Relaxed structures from a DFT study of these cases:
- HfCl4 adsorbed on a full inhibitor layer of bis(dimethylamino)dimethylsilane (bound by SiMe2(NMe2)2 → SiC6H17N2* + ½ H2; 1.2 per nm²) on bare Pt(111)
- the reaction HfCl4 → HfCl3* + Cl* at a full inhibitor layer of bis(dimethylamino)dimethylsilane (bound by SiMe2(NMe2)2 → SiC6H17N2* + ½ H2; 1.2 per nm²) on bare Pt(111)
- HfCl4 adsorbed on a full inhibitor layer of bis(dimethylamino)dimethylsilane (bound by SiMe2(NMe2)2 → SiC6H17N2* + ½ H2; 1.2 per nm²), less one molecule per cell, on bare Pt(111)
- the reaction HfCl4 → HfCl3* + Cl* at a full inhibitor layer of bis(dimethylamino)dimethylsilane (bound by SiMe2(NMe2)2 → SiC6H17N2* + ½ H2; 1.2 per nm²), less one molecule per cell, on bare Pt(111)

They can include metastable forms and reference structures, such as a clean host or a free molecule. Learned potentials proposed many of the starting structures, and made any amorphous part.

A slab (C6H17N2Pt100Si), relaxed in r2SCAN+rVV10 with the first 50 atoms held:
126
Lattice="13.878 0 0 -6.939 12.0187 0 0 0 25" pbc="T T F"
Pt 0 1.602 6
Pt 2.776 1.602 6
Pt 5.551 1.602 6
Pt 8.327 1.602 6
Pt 11.102 1.602 6
Pt -1.388 4.006 6
Pt 1.388 4.006 6
Pt 4.163 4.006 6
Pt 6.939 4.006 6
Pt 9.715 4.006 6
Pt -2.776 6.41 6
Pt 0 6.41 6
Pt 2.776 6.41 6
Pt 5.551 6.41 6
Pt 8.327 6.41 6
Pt -4.163 8.814 6
Pt -1.388 8.814 6
Pt 1.388 8.814 6
Pt 4.163 8.814 6
Pt 6.939 8.814 6
Pt -5.551 11.217 6
Pt -2.776 11.217 6
Pt 0 11.217 6
Pt 2.776 11.217 6
Pt 5.551 11.217 6
Pt 1.388 0.801 8.266
Pt 4.163 0.801 8.266
Pt 6.939 0.801 8.266
Pt 9.715 0.801 8.266
Pt 12.49 0.801 8.266
Pt 0 3.205 8.266
Pt 2.776 3.205 8.266
Pt 5.551 3.205 8.266
Pt 8.327 3.205 8.266
Pt 11.102 3.205 8.266
Pt -1.388 5.609 8.266
Pt 1.388 5.609 8.266
Pt 4.163 5.609 8.266
Pt 6.939 5.609 8.266
Pt 9.715 5.609 8.266
Pt -2.776 8.012 8.266
Pt 0 8.012 8.266
Pt 2.776 8.012 8.266
Pt 5.551 8.012 8.266
Pt 8.327 8.012 8.266
Pt -4.163 10.416 8.266
Pt -1.388 10.416 8.266
Pt 1.388 10.416 8.266
Pt 4.163 10.416 8.266
Pt 6.939 10.416 8.266
Pt 0.005 0.005 10.494
Pt 2.789 0.002 10.499
Pt 1.393 2.405 10.507
Pt 4.176 2.396 10.494
Pt 6.964 2.379 10.547
Pt 9.695 2.379 10.546
Pt 12.488 2.397 10.493
Pt -2.763 4.799 10.496
Pt 0.008 4.804 10.507
Pt 2.772 4.802 10.505
Pt 5.548 4.798 10.493
Pt 8.331 4.803 10.498
Pt -4.153 7.207 10.506
Pt -1.374 7.213 10.501
Pt 1.392 7.218 10.493
Pt 4.16 7.205 10.494
Pt 6.942 7.205 10.505
Pt -5.544 9.615 10.505
Pt -2.765 9.616 10.507
Pt 0.011 9.643 10.535
Pt 2.775 9.641 10.545
Pt 5.558 9.611 10.499
Pt -1.355 12.006 10.54
Pt 4.141 12.004 10.548
Pt 8.337 -0.001 10.658
Pt 0.019 1.602 12.789
Pt 2.767 1.603 12.791
Pt 5.505 1.608 12.764
Pt 11.156 1.622 12.767
Pt -1.37 4.007 12.79
Pt 1.395 4.001 12.8
Pt 4.16 4.007 12.785
Pt 6.931 4.037 12.759
Pt 9.738 4.039 12.756
Pt -2.765 6.407 12.784
Pt 0.007 6.389 12.789
Pt 2.783 6.394 12.784
Pt 5.559 6.403 12.782
Pt 8.336 6.418 12.791
Pt -4.161 8.804 12.79
Pt -1.395 8.781 12.776
Pt 1.379 8.763 12.759
Pt 4.197 8.777 12.758
Pt 6.961 8.8 12.791
Pt -5.538 11.212 12.783
Pt -2.801 11.21 12.782
Pt 5.604 11.203 12.759
Pt 8.33 1.621 12.967
Pt -0.047 11.183 12.968
Pt 2.806 11.196 12.969
C -0.112 11.139 15.027
N 8.292 1.713 15.146
N 2.867 11.12 15.146
H 6.948 3.341 15.235
H 3.615 9.147 15.239
H 11.305 0.611 15.276
H 6.155 1.763 15.277
H 10.346 2.267 15.288
H 1.852 9.24 15.285
H 9.201 3.598 15.37
H -0.158 10.097 15.357
H 4.955 10.977 15.376
H -1.039 11.612 15.363
C 7.019 2.324 15.633
C 2.769 9.714 15.638
C 9.381 2.567 15.687
C 4.148 11.647 15.685
Si 1.369 11.997 15.687
H 7.024 2.368 16.728
H 2.812 9.698 16.732
H 9.385 2.524 16.782
H 4.111 11.683 16.78
C 8.349 0.002 17.559
H 7.453 0.495 17.942
H 1.388 10.999 17.943
H 9.216 0.502 17.991

A slab (C6Cl4H17HfN2Pt100Si), relaxed in r2SCAN+rVV10 with the first 50 atoms held:
131
Lattice="13.878 0 0 -6.939 12.0187 0 0 0 25" pbc="T T F"
Pt 0 1.602 6
Pt 2.776 1.602 6
Pt 5.551 1.602 6
Pt 8.327 1.602 6
Pt 11.102 1.602 6
Pt -1.388 4.006 6
Pt 1.388 4.006 6
Pt 4.163 4.006 6
Pt 6.939 4.006 6
Pt 9.715 4.006 6
Pt -2.776 6.41 6
Pt 0 6.41 6
Pt 2.776 6.41 6
Pt 5.551 6.41 6
Pt 8.327 6.41 6
Pt -4.163 8.814 6
Pt -1.388 8.814 6
Pt 1.388 8.814 6
Pt 4.163 8.814 6
Pt 6.939 8.814 6
Pt -5.551 11.217 6
Pt -2.776 11.217 6
Pt 0 11.217 6
Pt 2.776 11.217 6
Pt 5.551 11.217 6
Pt 1.388 0.801 8.266
Pt 4.163 0.801 8.266
Pt 6.939 0.801 8.266
Pt 9.715 0.801 8.266
Pt 12.49 0.801 8.266
Pt 0 3.205 8.266
Pt 2.776 3.205 8.266
Pt 5.551 3.205 8.266
Pt 8.327 3.205 8.266
Pt 11.102 3.205 8.266
Pt -1.388 5.609 8.266
Pt 1.388 5.609 8.266
Pt 4.163 5.609 8.266
Pt 6.939 5.609 8.266
Pt 9.715 5.609 8.266
Pt -2.776 8.012 8.266
Pt 0 8.012 8.266
Pt 2.776 8.012 8.266
Pt 5.551 8.012 8.266
Pt 8.327 8.012 8.266
Pt -4.163 10.416 8.266
Pt -1.388 10.416 8.266
Pt 1.388 10.416 8.266
Pt 4.163 10.416 8.266
Pt 6.939 10.416 8.266
Pt 0.008 0.003 10.487
Pt 1.4 2.403 10.503
Pt 4.183 2.393 10.492
Pt 6.967 2.383 10.548
Pt 9.694 2.382 10.531
Pt 12.488 2.394 10.483
Pt -2.76 4.811 10.512
Pt 0.015 4.801 10.502
Pt 2.779 4.798 10.502
Pt 5.555 4.799 10.487
Pt 8.331 4.819 10.498
Pt -1.386 7.203 10.524
Pt 1.392 7.221 10.486
Pt 4.163 7.203 10.487
Pt 6.957 7.217 10.54
Pt -2.777 9.607 10.504
Pt 0.006 9.645 10.524
Pt 2.774 9.644 10.533
Pt 5.575 9.601 10.517
Pt 8.332 9.597 10.535
Pt -4.148 12.016 10.493
Pt -1.358 12.004 10.538
Pt 4.138 12 10.537
Pt -4.141 7.198 10.562
Pt 8.336 0.002 10.663
Pt 9.724 4.006 12.736
Pt 4.16 8.777 12.745
Pt 5.585 11.235 12.747
Pt 0.028 1.604 12.784
Pt 2.779 1.605 12.789
Pt 5.51 1.605 12.771
Pt 11.152 1.621 12.762
Pt -1.346 3.978 12.77
Pt 1.41 3.992 12.8
Pt 4.163 3.995 12.786
Pt 6.93 4.03 12.764
Pt 0.042 6.381 12.775
Pt 2.785 6.385 12.78
Pt 5.537 6.382 12.772
Pt -1.376 8.808 12.761
Pt 1.378 8.768 12.757
Pt -5.532 11.24 12.77
Pt -2.796 11.213 12.784
Pt -2.742 6.392 12.884
Pt 8.321 6.384 12.876
Pt -4.144 8.833 12.857
Pt 6.929 8.817 12.877
Pt 8.317 1.612 12.975
Pt -0.043 11.193 12.974
Pt 2.8 11.202 12.978
C -0.122 11.153 15.033
N 8.302 1.72 15.141
N 2.857 11.119 15.148
H 10.363 2.265 15.237
H 6.984 3.37 15.242
Hf 9.092 7.576 15.177
H 3.601 9.142 15.249
H 11.304 0.603 15.3
H 6.167 1.796 15.307
Cl -2.646 6.255 15.305
Cl 6.893 8.845 15.299
H 1.834 9.242 15.275
H 9.221 3.603 15.383
H -0.184 10.113 15.368
H 4.944 10.961 15.399
H -1.049 11.633 15.362
C 7.044 2.353 15.641
C 2.75 9.711 15.636
C 9.411 2.565 15.666
C 4.139 11.636 15.698
Si 1.362 12.006 15.698
Cl -3.75 9.305 16.421
Cl 8.096 5.974 16.631
H 7.069 2.412 16.734
H 2.782 9.694 16.73
H 9.443 2.508 16.759
H 4.092 11.666 16.792
C 8.334 0.014 17.565
H 7.421 0.482 17.939
H 9.183 0.541 18.003
H 1.399 11.012 17.952
